Relaxed surfaces of CaMnB2O6 (R-3)

Miller indices refer to the conventional cell with roughly a = 4.8 Å, c = 15.6 Å. A slab's termination, or an adsorbate's site, needn't be the most stable one. Unless it was free, the lattice is the bulk crystal's, which may come from another functional.

A (10-14) slab with H2O added as an adsorbate (24 B, 12 Ca, 2 H, 12 Mn and 73 O atoms), relaxed in r2SCAN with the first 40 atoms held:
123
Lattice="9.4302 0 0 0 15.0594 0 0 0 22.6955" pbc="T T F"
O 0.341 3.831 6.519
O 5.064 3.834 6.519
O 0.342 11.359 6.521
O 5.064 11.359 6.522
O 3.729 0.173 6.694
O 8.445 0.175 6.696
O 3.73 7.703 6.693
O 8.444 7.705 6.692
B 4.663 4.937 7.125
B 9.375 4.936 7.125
B 4.663 12.463 7.127
B 9.376 12.464 7.128
O 1.288 0.793 7.206
O 6.002 0.794 7.202
Ca 2.363 2.963 7.171
Ca 7.085 2.96 7.167
O 3.26 5.182 7.209
O 7.974 5.184 7.212
O 1.288 8.322 7.201
O 6.002 8.324 7.203
Ca 2.365 10.492 7.172
Ca 7.085 10.491 7.168
O 3.262 12.71 7.212
O 7.975 12.713 7.215
B 4.646 0.872 7.437
B 9.361 0.872 7.441
Mn 2.342 6.767 7.443
Mn 7.055 6.769 7.444
B 4.645 8.403 7.438
B 9.361 8.402 7.436
Mn 2.342 14.296 7.445
Mn 7.057 14.297 7.445
O 0.764 5.815 7.856
O 5.478 5.818 7.858
O 0.765 13.342 7.858
O 5.479 13.344 7.859
O 4.135 1.77 8.351
O 8.852 1.77 8.355
O 4.135 9.3 8.352
O 8.854 9.3 8.351
O 2.836 7.01 9.172
O 7.594 6.991 9.165
O 2.842 14.53 9.173
O 7.572 14.524 9.171
O 1.531 3.044 9.427
O 6.246 3.094 9.421
O 1.533 10.628 9.415
O 6.232 10.585 9.436
B 2.332 0.478 9.998
B 7.048 0.469 9.99
O 3.73 3.732 10.028
B 2.325 8.013 9.993
B 7.055 7.986 9.972
O 8.428 11.308 10.029
O 5.696 0.516 10.131
Mn 4.714 2.142 10.094
Mn 0 2.15 10.099
O 8.447 3.774 10.059
Ca 4.667 5.87 10.071
O 5.699 8.027 10.122
O 0.973 8.094 10.12
Mn 4.713 9.638 10.112
Mn 9.42 9.695 10.068
O 3.742 11.264 10.093
Ca 0.008 13.448 10.091
Ca 4.701 13.444 10.094
O 0.98 0.527 10.162
B 2.366 3.798 10.221
B 7.093 3.826 10.196
Ca 0.082 5.897 10.152
B 2.386 11.334 10.21
B 7.076 11.335 10.196
O 7.898 8.741 10.739
O 3.193 1.187 10.776
O 7.895 1.194 10.769
O 3.177 8.716 10.793
O 1.884 4.771 11.041
O 6.562 4.837 11.013
O 1.862 12.335 11.029
O 6.538 12.315 11.029
O 5.307 2.499 11.842
O 0.528 10.084 11.823
O 0.534 2.519 11.864
O 5.269 9.93 11.917
O 3.962 5.992 12.291
O 3.932 13.512 12.339
O 8.644 13.518 12.329
O 8.571 6.098 12.357
B 4.753 3.4 12.731
B 0.033 3.453 12.742
Mn 7.046 5.079 12.739
O 1.415 6.685 12.723
Mn 7.053 12.582 12.748
B 4.765 10.895 12.774
B 0.042 10.976 12.758
Mn 2.366 12.568 12.757
O 3.4 3.442 12.917
O 8.085 3.545 12.94
Mn 2.382 5.064 12.892
Ca 7.218 8.856 12.949
Ca 2.321 1.329 13.006
Ca 7.067 1.32 12.988
O 6.104 6.728 13.029
B 0.071 6.93 13.008
Ca 2.159 8.881 12.977
O 3.406 10.985 12.997
O 8.121 11.041 13.012
O 1.436 14.143 12.983
O 6.142 14.165 12.978
B 4.731 6.746 13.118
B 0.034 14.391 13.068
B 4.737 14.402 13.074
O 0.894 4.155 13.527
O 5.649 4.156 13.463
O 0.975 11.628 13.515
O 5.668 11.638 13.49
O 4.326 0.434 13.687
O 9.066 0.432 13.68
O 9.196 8.046 13.673
O 4.118 7.624 14.031
H 3.507 6.99 14.518
O 2.827 5.506 14.64
H 2.071 5.268 15.187

A (10-14) slab with H2O added as an adsorbate (24 B, 12 Ca, 2 H, 12 Mn and 73 O atoms), relaxed in r2SCAN with the first 40 atoms held:
123
Lattice="9.4302 0 0 0 15.0594 0 0 0 22.6955" pbc="T T F"
O 0.341 3.831 6.519
O 5.064 3.834 6.519
O 0.342 11.359 6.521
O 5.064 11.359 6.522
O 3.729 0.173 6.694
O 8.445 0.175 6.696
O 3.73 7.703 6.693
O 8.444 7.705 6.692
B 4.663 4.937 7.125
B 9.375 4.936 7.125
B 4.663 12.463 7.127
B 9.376 12.464 7.128
O 1.288 0.793 7.206
O 6.002 0.794 7.202
Ca 2.363 2.963 7.171
Ca 7.085 2.96 7.167
O 3.26 5.182 7.209
O 7.974 5.184 7.212
O 1.288 8.322 7.201
O 6.002 8.324 7.203
Ca 2.365 10.492 7.172
Ca 7.085 10.491 7.168
O 3.262 12.71 7.212
O 7.975 12.713 7.215
B 4.646 0.872 7.437
B 9.361 0.872 7.441
Mn 2.342 6.767 7.443
Mn 7.055 6.769 7.444
B 4.645 8.403 7.438
B 9.361 8.402 7.436
Mn 2.342 14.296 7.445
Mn 7.057 14.297 7.445
O 0.764 5.815 7.856
O 5.478 5.818 7.858
O 0.765 13.342 7.858
O 5.479 13.344 7.859
O 4.135 1.77 8.351
O 8.852 1.77 8.355
O 4.135 9.3 8.352
O 8.854 9.3 8.351
O 2.846 7.001 9.172
O 7.567 6.996 9.17
O 2.842 14.532 9.173
O 7.584 14.522 9.169
O 1.53 3.086 9.418
O 6.237 3.066 9.429
O 1.524 10.593 9.429
O 6.238 10.619 9.422
B 2.329 0.476 9.996
B 7.053 0.463 9.981
O 8.437 3.765 10.046
B 2.331 8.005 9.996
B 7.044 8 9.989
O 0.975 0.54 10.131
O 5.698 0.51 10.12
Mn 4.712 2.12 10.104
Mn 9.425 2.15 10.086
O 3.737 3.742 10.077
Ca 0.003 5.909 10.093
Ca 4.705 5.907 10.095
O 5.691 8.049 10.134
Mn 4.709 9.671 10.097
Mn 9.425 9.675 10.099
O 3.722 11.271 10.052
O 8.441 11.295 10.056
Ca 0.046 13.425 10.126
Ca 4.695 13.41 10.061
B 2.381 3.8 10.207
B 7.083 3.803 10.2
O 0.978 8.055 10.153
B 2.363 11.326 10.228
B 7.088 11.345 10.201
O 3.18 1.192 10.783
O 7.897 1.202 10.757
O 3.186 8.722 10.777
O 7.892 8.725 10.768
O 1.858 4.802 11.026
O 6.552 4.793 11.027
O 6.56 12.349 11.019
O 1.855 12.296 11.063
O 0.553 2.524 11.836
O 5.305 10.037 11.847
O 5.276 2.439 11.887
O 0.531 10.039 11.857
O 3.951 13.504 12.239
O 3.939 5.985 12.335
O 8.648 5.995 12.331
O 8.602 13.58 12.342
Mn 7.066 5.047 12.749
B 4.762 10.929 12.743
B 0.034 10.968 12.75
Mn 7.049 12.61 12.741
B 0.057 3.423 12.757
B 4.774 3.38 12.766
Mn 2.369 5.035 12.752
Mn 2.377 12.585 12.835
O 1.426 14.187 12.847
Ca 2.268 1.323 13.021
Ca 7.156 1.324 12.979
O 3.417 3.469 12.995
O 8.132 3.501 12.999
O 1.442 6.613 12.979
O 6.149 6.633 12.985
Ca 2.309 8.845 13.011
Ca 7.078 8.843 12.993
O 3.405 10.976 12.963
O 8.094 11.06 12.968
O 6.107 14.222 12.977
B 0.052 14.429 13.043
B 0.042 6.863 13.069
B 4.745 6.873 13.072
B 4.702 14.348 13.056
O 0.98 4.1 13.508
O 5.684 4.103 13.494
O 0.925 11.66 13.514
O 5.638 11.682 13.499
O 9.131 0.477 13.684
O 4.33 7.967 13.681
O 9.081 7.966 13.682
O 4.133 0.188 13.869
H 3.356 13.956 14.619
O 2.97 13.028 14.713
H 3.731 12.449 14.873

A (10-14) slab with NH3 added as an adsorbate (24 B, 12 Ca, 3 H, 12 Mn, 1 N and 72 O atoms), relaxed in r2SCAN with the first 40 atoms held:
124
Lattice="9.4302 0 0 0 15.0594 0 0 0 22.6955" pbc="T T F"
O 0.341 3.831 6.519
O 5.064 3.834 6.519
O 0.342 11.359 6.521
O 5.064 11.359 6.522
O 3.729 0.173 6.694
O 8.445 0.175 6.696
O 3.73 7.703 6.693
O 8.444 7.705 6.692
B 4.663 4.937 7.125
B 9.375 4.936 7.125
B 4.663 12.463 7.127
B 9.376 12.464 7.128
O 1.288 0.793 7.206
O 6.002 0.794 7.202
Ca 2.363 2.963 7.171
Ca 7.085 2.96 7.167
O 3.26 5.182 7.209
O 7.974 5.184 7.212
O 1.288 8.322 7.201
O 6.002 8.324 7.203
Ca 2.365 10.492 7.172
Ca 7.085 10.491 7.168
O 3.262 12.71 7.212
O 7.975 12.713 7.215
B 4.646 0.872 7.437
B 9.361 0.872 7.441
Mn 2.342 6.767 7.443
Mn 7.055 6.769 7.444
B 4.645 8.403 7.438
B 9.361 8.402 7.436
Mn 2.342 14.296 7.445
Mn 7.057 14.297 7.445
O 0.764 5.815 7.856
O 5.478 5.818 7.858
O 0.765 13.342 7.858
O 5.479 13.344 7.859
O 4.135 1.77 8.351
O 8.852 1.77 8.355
O 4.135 9.3 8.352
O 8.854 9.3 8.351
O 2.856 6.998 9.17
O 7.563 7.003 9.173
O 2.853 14.53 9.171
O 7.564 14.535 9.172
O 1.525 3.092 9.428
O 6.241 3.06 9.406
O 1.524 10.6 9.428
O 6.246 10.613 9.417
B 2.33 0.472 9.99
B 7.045 0.478 9.995
O 8.442 3.75 10.045
B 2.337 8.003 9.989
B 7.049 8.004 9.998
O 3.725 11.293 10.044
O 0.977 0.523 10.135
O 5.691 0.525 10.142
Mn 4.706 2.14 10.094
Mn 9.428 2.14 10.097
O 3.729 3.764 10.059
Ca 4.712 5.917 10.108
Ca 9.429 5.901 10.081
O 0.984 8.046 10.135
O 5.695 8.062 10.144
Mn 0 9.656 10.11
Mn 4.71 9.678 10.09
O 8.452 11.275 10.071
Ca 4.717 13.435 10.093
Ca 9.42 13.433 10.095
B 2.375 3.816 10.21
B 7.087 3.788 10.183
B 2.372 11.334 10.199
B 7.097 11.331 10.203
O 3.178 1.201 10.769
O 7.896 1.202 10.776
O 3.191 8.732 10.76
O 7.899 8.721 10.785
O 1.856 4.822 11.032
O 6.555 4.779 11.004
O 1.848 12.337 11.017
O 6.577 12.336 11.021
O 0.577 2.509 11.843
O 5.267 2.505 11.843
O 5.272 10.064 11.834
O 0.575 10.001 11.874
O 8.665 5.94 12.292
O 3.941 13.541 12.324
O 8.656 13.531 12.33
O 3.91 6.051 12.36
Mn 7.085 5.012 12.721
Mn 2.359 12.588 12.739
Mn 7.089 12.572 12.747
B 0.06 3.397 12.76
B 4.763 3.413 12.752
Mn 2.34 5.068 12.766
B 0.065 10.926 12.759
B 4.776 10.966 12.751
O 6.185 6.593 12.907
Ca 2.357 1.324 13.008
Ca 7.042 1.313 13.027
O 3.406 3.51 12.982
O 8.135 3.464 13
O 1.389 6.645 13.033
Ca 6.98 8.836 13.036
O 8.137 11.009 12.998
O 3.422 11.052 12.992
O 1.441 14.176 12.971
O 6.164 14.156 12.977
B 9.405 6.818 13.105
B 4.804 6.879 13.055
Ca 2.458 8.846 13.062
B 0.037 14.41 13.07
B 4.765 14.407 13.062
O 0.97 4.105 13.508
O 5.685 4.104 13.493
O 5.698 11.644 13.503
O 0.965 11.666 13.487
O 4.37 0.449 13.679
O 9.057 0.441 13.692
O 4.509 8.009 13.678
O 8.88 7.821 13.788
H 0.667 8.608 15.156
N 1.54 9.117 15.329
H 1.302 10.077 15.552
H 1.997 8.716 16.137

A (10-14) slab with NH3 added as an adsorbate (24 B, 12 Ca, 3 H, 12 Mn, 1 N and 72 O atoms), relaxed in r2SCAN with the first 40 atoms held:
124
Lattice="9.4302 0 0 0 15.0594 0 0 0 22.6955" pbc="T T F"
O 0.341 3.831 6.519
O 5.064 3.834 6.519
O 0.342 11.359 6.521
O 5.064 11.359 6.522
O 3.729 0.173 6.694
O 8.445 0.175 6.696
O 3.73 7.703 6.693
O 8.444 7.705 6.692
B 4.663 4.937 7.125
B 9.375 4.936 7.125
B 4.663 12.463 7.127
B 9.376 12.464 7.128
O 1.288 0.793 7.206
O 6.002 0.794 7.202
Ca 2.363 2.963 7.171
Ca 7.085 2.96 7.167
O 3.26 5.182 7.209
O 7.974 5.184 7.212
O 1.288 8.322 7.201
O 6.002 8.324 7.203
Ca 2.365 10.492 7.172
Ca 7.085 10.491 7.168
O 3.262 12.71 7.212
O 7.975 12.713 7.215
B 4.646 0.872 7.437
B 9.361 0.872 7.441
Mn 2.342 6.767 7.443
Mn 7.055 6.769 7.444
B 4.645 8.403 7.438
B 9.361 8.402 7.436
Mn 2.342 14.296 7.445
Mn 7.057 14.297 7.445
O 0.764 5.815 7.856
O 5.478 5.818 7.858
O 0.765 13.342 7.858
O 5.479 13.344 7.859
O 4.135 1.77 8.351
O 8.852 1.77 8.355
O 4.135 9.3 8.352
O 8.854 9.3 8.351
O 2.846 6.998 9.171
O 7.57 6.997 9.169
O 2.845 14.534 9.17
O 7.582 14.524 9.171
O 1.527 3.081 9.421
O 6.24 3.073 9.425
O 1.526 10.6 9.434
O 6.24 10.615 9.417
B 2.33 0.477 9.99
B 7.052 0.462 9.986
B 2.333 8.004 9.993
B 7.048 8 9.988
O 0.977 0.534 10.136
O 5.697 0.513 10.129
Mn 4.715 2.128 10.096
Mn 9.423 2.143 10.093
O 3.734 3.748 10.065
O 8.44 3.761 10.056
Ca 0.002 5.91 10.092
Ca 4.708 5.909 10.094
O 5.695 8.049 10.13
Mn 0 9.678 10.098
Mn 4.711 9.672 10.093
O 3.725 11.273 10.051
O 8.44 11.292 10.058
Ca 0.045 13.418 10.121
Ca 4.684 13.416 10.086
B 2.379 3.802 10.202
B 7.087 3.804 10.202
O 0.981 8.056 10.152
B 2.364 11.342 10.23
B 7.086 11.341 10.198
O 3.183 1.196 10.772
O 7.896 1.199 10.766
O 3.191 8.719 10.772
O 7.897 8.724 10.768
O 1.855 4.802 11.024
O 6.557 4.798 11.027
O 6.556 12.342 11.02
O 1.87 12.323 11.056
O 0.556 2.509 11.846
O 5.309 10.026 11.841
O 5.275 2.469 11.866
O 0.545 10.046 11.857
O 3.938 5.992 12.335
O 8.649 5.997 12.333
O 3.946 13.53 12.303
O 8.624 13.543 12.336
Mn 2.366 5.04 12.749
B 4.769 10.92 12.738
Mn 7.059 12.59 12.741
B 0.057 3.414 12.76
B 4.774 3.393 12.761
Mn 7.071 5.046 12.75
B 0.046 10.956 12.765
O 3.411 10.971 12.94
Mn 2.389 12.59 12.858
O 1.418 14.194 12.922
Ca 2.322 1.323 12.988
Ca 7.104 1.326 12.995
O 3.418 3.481 12.994
O 8.132 3.497 12.999
O 1.441 6.618 12.98
O 6.15 6.629 12.989
Ca 2.323 8.84 12.987
Ca 7.078 8.84 12.988
O 8.108 11.041 12.986
O 6.136 14.193 12.987
B 0.041 6.865 13.073
B 4.747 6.872 13.077
B 0.03 14.415 13.065
B 4.735 14.388 13.076
O 0.977 4.105 13.504
O 5.688 4.102 13.499
O 0.936 11.638 13.546
O 5.651 11.657 13.498
O 9.056 0.439 13.714
O 4.335 7.965 13.694
O 9.077 7.964 13.692
O 4.248 0.328 13.807
N 2.928 12.951 14.783
H 3.277 13.913 14.844
H 3.668 12.305 15.043
H 2.109 12.809 15.363

A (10-14) slab (24 B, 12 Ca, 12 Mn and 72 O atoms), relaxed in r2SCAN with the first 40 atoms held:
120
Lattice="9.4302 0 0 0 15.0594 0 0 0 22.6955" pbc="T T F"
O 0.341 3.831 6.519
O 5.064 3.834 6.519
O 0.342 11.359 6.521
O 5.064 11.359 6.522
O 3.729 0.173 6.694
O 8.445 0.175 6.696
O 3.73 7.703 6.693
O 8.444 7.705 6.692
B 4.663 4.937 7.125
B 9.375 4.936 7.125
B 4.663 12.463 7.127
B 9.376 12.464 7.128
O 1.288 0.793 7.206
O 6.002 0.794 7.202
Ca 2.363 2.963 7.171
Ca 7.085 2.96 7.167
O 3.26 5.182 7.209
O 7.974 5.184 7.212
O 1.288 8.322 7.201
O 6.002 8.324 7.203
Ca 2.365 10.492 7.172
Ca 7.085 10.491 7.168
O 3.262 12.71 7.212
O 7.975 12.713 7.215
B 4.646 0.872 7.437
B 9.361 0.872 7.441
Mn 2.342 6.767 7.443
Mn 7.055 6.769 7.444
B 4.645 8.403 7.438
B 9.361 8.402 7.436
Mn 2.342 14.296 7.445
Mn 7.057 14.297 7.445
O 0.764 5.815 7.856
O 5.478 5.818 7.858
O 0.765 13.342 7.858
O 5.479 13.344 7.859
O 4.135 1.77 8.351
O 8.852 1.77 8.355
O 4.135 9.3 8.352
O 8.854 9.3 8.351
O 2.852 7 9.171
O 7.569 7.003 9.17
O 2.853 14.531 9.172
O 7.569 14.533 9.172
O 1.526 3.079 9.42
O 6.242 3.08 9.417
O 1.528 10.608 9.421
O 6.242 10.606 9.418
B 2.333 0.474 9.993
B 7.049 0.475 9.993
B 2.333 8.002 9.993
B 7.049 8.003 9.993
O 0.979 0.523 10.14
O 5.694 0.524 10.135
Mn 4.712 2.139 10.094
Mn 9.427 2.138 10.099
O 3.73 3.755 10.053
O 8.445 3.755 10.056
Ca 4.713 5.905 10.097
Ca 9.428 5.902 10.094
O 0.979 8.052 10.139
O 5.695 8.052 10.139
Mn 4.713 9.667 10.097
Mn 9.428 9.668 10.096
O 3.732 11.284 10.055
O 8.445 11.284 10.053
Ca 4.712 13.435 10.099
Ca 9.428 13.432 10.095
B 2.376 3.803 10.2
B 7.09 3.804 10.199
B 2.377 11.332 10.201
B 7.091 11.332 10.198
O 3.182 1.199 10.772
O 7.897 1.199 10.775
O 3.182 8.727 10.773
O 7.898 8.728 10.773
O 1.856 4.804 11.022
O 6.569 4.805 11.021
O 1.858 12.334 11.022
O 6.57 12.334 11.02
O 0.572 2.507 11.843
O 5.288 2.505 11.84
O 0.571 10.038 11.841
O 5.288 10.034 11.842
O 3.947 5.989 12.334
O 8.66 5.993 12.332
O 3.944 13.523 12.336
O 8.659 13.522 12.331
Mn 2.369 5.037 12.749
Mn 7.082 5.04 12.747
Mn 2.368 12.568 12.749
Mn 7.081 12.57 12.746
B 0.063 3.406 12.757
B 4.779 3.403 12.754
B 0.062 10.936 12.755
B 4.778 10.933 12.755
Ca 2.342 1.313 13.023
Ca 7.059 1.318 13.024
O 3.422 3.481 12.99
O 8.137 3.487 12.992
O 1.449 6.621 12.98
O 6.163 6.626 12.979
Ca 2.339 8.843 13.022
Ca 7.062 8.845 13.021
O 3.421 11.011 12.99
O 8.136 11.017 12.991
O 1.447 14.151 12.983
O 6.163 14.157 12.976
B 0.048 6.87 13.066
B 4.761 6.87 13.067
B 0.046 14.399 13.069
B 4.763 14.402 13.067
O 0.981 4.103 13.501
O 5.694 4.104 13.497
O 0.98 11.632 13.5
O 5.693 11.636 13.497
O 4.361 0.445 13.675
O 9.077 0.442 13.676
O 4.357 7.971 13.675
O 9.082 7.975 13.672
